Relaxed structures: ZnAl4As4S

Biaxial strain was applied to ZnAl4As4S in the (0001) plane. Positive strain is tensile. Indices refer to the conventional cell of the ordered crystal (R3m). The atoms and the rest of the lattice relaxed, so that the only stress is the imposed one.

ZnAl4As4S (R3m), relaxed in AM05 (VASP):
{"group": "R3m", "cell": {"a": 3.991, "c": 48.595}, "sites": [["Al", "3a", 0, 0, 0.2017], ["Al", "3a", 0, 0, 0.3994], ["Al", "3a", 0, 0, 0.6028], ["Al", "3a", 0, 0, 0.8006], ["As", "3a", 0, 0, 0.0492], ["As", "3a", 0, 0, 0.2526], ["As", "3a", 0, 0, 0.4503], ["As", "3a", 0, 0, 0.8515], ["S", "3a", 0, 0, 0.6499], ["Zn", "3a", 0, 0, 0.9998]]}

ZnAl4As4S (R3m), relaxed in r2SCAN+D3(BJ)-ATM (our DFT code):
{"group": "R3m", "cell": {"a": 3.972, "c": 48.393}, "sites": [["Al", "3a", 0, 0, 0.2017], ["Al", "3a", 0, 0, 0.3995], ["Al", "3a", 0, 0, 0.6026], ["Al", "3a", 0, 0, 0.8006], ["As", "3a", 0, 0, 0.0494], ["As", "3a", 0, 0, 0.2525], ["As", "3a", 0, 0, 0.4504], ["As", "3a", 0, 0, 0.8514], ["S", "3a", 0, 0, 0.6497], ["Zn", "3a", 0, 0, 0]]}

ZnAl4As4S (R3m), +0.8% biaxial strain in the (0001) plane, relaxed in r2SCAN (our DFT code):
{"group": "R3m", "cell": {"a": 4.019, "c": 48.376}, "sites": [["Al", "3a", 0, 0, 0.2016], ["Al", "3a", 0, 0, 0.3994], ["Al", "3a", 0, 0, 0.6025], ["Al", "3a", 0, 0, 0.8005], ["As", "3a", 0, 0, 0.0496], ["As", "3a", 0, 0, 0.2526], ["As", "3a", 0, 0, 0.4505], ["As", "3a", 0, 0, 0.8516], ["S", "3a", 0, 0, 0.6497], ["Zn", "3a", 0, 0, 0]]}

ZnAl4As4S (R3m), +0.8% biaxial strain in the (0001) plane, relaxed in PBEsol (our DFT code):
{"group": "R3m", "cell": {"a": 4.013, "c": 48.26}, "sites": [["Al", "3a", 0, 0, 0.2016], ["Al", "3a", 0, 0, 0.3992], ["Al", "3a", 0, 0, 0.6027], ["Al", "3a", 0, 0, 0.8004], ["As", "3a", 0, 0, 0.0493], ["As", "3a", 0, 0, 0.2528], ["As", "3a", 0, 0, 0.4504], ["As", "3a", 0, 0, 0.8516], ["S", "3a", 0, 0, 0.6501], ["Zn", "3a", 0, 0, 0.9997]]}

ZnAl4As4S (R3m), +0.8% biaxial strain in the (0001) plane, relaxed in AM05 (VASP):
{"group": "R3m", "cell": {"a": 4.023, "c": 48.391}, "sites": [["Al", "3a", 0, 0, 0.1996], ["Al", "3a", 0, 0, 0.3973], ["Al", "3a", 0, 0, 0.6007], ["Al", "3a", 0, 0, 0.7984], ["As", "3a", 0, 0, 0.1484], ["As", "3a", 0, 0, 0.5496], ["As", "3a", 0, 0, 0.7472], ["As", "3a", 0, 0, 0.9506], ["S", "3a", 0, 0, 0.3501], ["Zn", "3a", 0, 0, 0.0003]]}

ZnAl4As4S (R3m), +1.6% biaxial strain in the (0001) plane, relaxed in r2SCAN (our DFT code):
{"group": "R3m", "cell": {"a": 4.051, "c": 48.19}, "sites": [["Al", "3a", 0, 0, 0.1996], ["Al", "3a", 0, 0, 0.3976], ["Al", "3a", 0, 0, 0.6007], ["Al", "3a", 0, 0, 0.7986], ["As", "3a", 0, 0, 0.1483], ["As", "3a", 0, 0, 0.5494], ["As", "3a", 0, 0, 0.7472], ["As", "3a", 0, 0, 0.9503], ["S", "3a", 0, 0, 0.3502], ["Zn", "3a", 0, 0, 0.0001]]}

ZnAl4As4S (R3m), +1.6% biaxial strain in the (0001) plane, relaxed in PBEsol (our DFT code):
{"group": "R3m", "cell": {"a": 4.045, "c": 48.055}, "sites": [["Al", "3a", 0, 0, 0.2015], ["Al", "3a", 0, 0, 0.3991], ["Al", "3a", 0, 0, 0.6026], ["Al", "3a", 0, 0, 0.8003], ["As", "3a", 0, 0, 0.0495], ["As", "3a", 0, 0, 0.2529], ["As", "3a", 0, 0, 0.4505], ["As", "3a", 0, 0, 0.8517], ["S", "3a", 0, 0, 0.6501], ["Zn", "3a", 0, 0, 0.9996]]}

ZnAl4As4S (R3m), +1.6% biaxial strain in the (0001) plane, relaxed in AM05 (VASP):
{"group": "R3m", "cell": {"a": 4.055, "c": 48.192}, "sites": [["Al", "3a", 0, 0, 0.2015], ["Al", "3a", 0, 0, 0.3992], ["Al", "3a", 0, 0, 0.6025], ["Al", "3a", 0, 0, 0.8003], ["As", "3a", 0, 0, 0.0495], ["As", "3a", 0, 0, 0.2529], ["As", "3a", 0, 0, 0.4505], ["As", "3a", 0, 0, 0.8517], ["S", "3a", 0, 0, 0.65], ["Zn", "3a", 0, 0, 0.9996]]}

ZnAl4As4S (R3m), +2.4% biaxial strain in the (0001) plane, relaxed in r2SCAN (our DFT code):
{"group": "R3m", "cell": {"a": 4.083, "c": 48.009}, "sites": [["Al", "3a", 0, 0, 0.1997], ["Al", "3a", 0, 0, 0.3977], ["Al", "3a", 0, 0, 0.6008], ["Al", "3a", 0, 0, 0.7987], ["As", "3a", 0, 0, 0.1482], ["As", "3a", 0, 0, 0.5493], ["As", "3a", 0, 0, 0.7471], ["As", "3a", 0, 0, 0.9502], ["S", "3a", 0, 0, 0.3502], ["Zn", "3a", 0, 0, 0.0002]]}

ZnAl4As4S (R3m), +2.4% biaxial strain in the (0001) plane, relaxed in PBEsol (our DFT code):
{"group": "R3m", "cell": {"a": 4.076, "c": 47.856}, "sites": [["Al", "3a", 0, 0, 0.2014], ["Al", "3a", 0, 0, 0.399], ["Al", "3a", 0, 0, 0.6025], ["Al", "3a", 0, 0, 0.8002], ["As", "3a", 0, 0, 0.0496], ["As", "3a", 0, 0, 0.253], ["As", "3a", 0, 0, 0.4506], ["As", "3a", 0, 0, 0.8518], ["S", "3a", 0, 0, 0.6502], ["Zn", "3a", 0, 0, 0.9995]]}

ZnAl4As4S (R3m), +2.4% biaxial strain in the (0001) plane, relaxed in AM05 (VASP):
{"group": "R3m", "cell": {"a": 4.087, "c": 48.002}, "sites": [["Al", "3a", 0, 0, 0.2014], ["Al", "3a", 0, 0, 0.3991], ["Al", "3a", 0, 0, 0.6024], ["Al", "3a", 0, 0, 0.8002], ["As", "3a", 0, 0, 0.0497], ["As", "3a", 0, 0, 0.253], ["As", "3a", 0, 0, 0.4507], ["As", "3a", 0, 0, 0.8518], ["S", "3a", 0, 0, 0.6501], ["Zn", "3a", 0, 0, 0.9996]]}

ZnAl4As4S (R3m), +2.4% biaxial strain in the (0001) plane, relaxed in r2SCAN+D3(BJ)-ATM (our DFT code):
{"group": "R3m", "cell": {"a": 4.068, "c": 47.822}, "sites": [["Al", "3a", 0, 0, 0.1998], ["Al", "3a", 0, 0, 0.3977], ["Al", "3a", 0, 0, 0.6009], ["Al", "3a", 0, 0, 0.7987], ["As", "3a", 0, 0, 0.1482], ["As", "3a", 0, 0, 0.5493], ["As", "3a", 0, 0, 0.7471], ["As", "3a", 0, 0, 0.9502], ["S", "3a", 0, 0, 0.3501], ["Zn", "3a", 0, 0, 0.0003]]}

ZnAl4As4S (R3m), +2.4% biaxial strain in the (0001) plane, other dimensions held, relaxed in r2SCAN (our DFT code):
{"group": "R3m", "cell": {"a": 4.083, "c": 48.568}, "sites": [["Al", "3a", 0, 0, 0.1996], ["Al", "3a", 0, 0, 0.3977], ["Al", "3a", 0, 0, 0.6007], ["Al", "3a", 0, 0, 0.7985], ["As", "3a", 0, 0, 0.1483], ["As", "3a", 0, 0, 0.5494], ["As", "3a", 0, 0, 0.7473], ["As", "3a", 0, 0, 0.9502], ["S", "3a", 0, 0, 0.3504], ["Zn", "3a", 0, 0, 0]]}

ZnAl4As4S (R3m), +2.4% biaxial strain in the (0001) plane, other dimensions held, relaxed in PBEsol (our DFT code):
{"group": "R3m", "cell": {"a": 4.076, "c": 48.471}, "sites": [["Al", "3a", 0, 0, 0.2015], ["Al", "3a", 0, 0, 0.3991], ["Al", "3a", 0, 0, 0.6025], ["Al", "3a", 0, 0, 0.8003], ["As", "3a", 0, 0, 0.0495], ["As", "3a", 0, 0, 0.2529], ["As", "3a", 0, 0, 0.4505], ["As", "3a", 0, 0, 0.8517], ["S", "3a", 0, 0, 0.65], ["Zn", "3a", 0, 0, 0.9997]]}

ZnAl4As4S (R3m), +2.4% biaxial strain in the (0001) plane, other dimensions held, relaxed in AM05 (VASP):
{"group": "R3m", "cell": {"a": 4.087, "c": 48.595}, "sites": [["Al", "3a", 0, 0, 0.2015], ["Al", "3a", 0, 0, 0.3992], ["Al", "3a", 0, 0, 0.6025], ["Al", "3a", 0, 0, 0.8004], ["As", "3a", 0, 0, 0.0496], ["As", "3a", 0, 0, 0.2528], ["As", "3a", 0, 0, 0.4505], ["As", "3a", 0, 0, 0.8517], ["S", "3a", 0, 0, 0.6498], ["Zn", "3a", 0, 0, 0.9998]]}
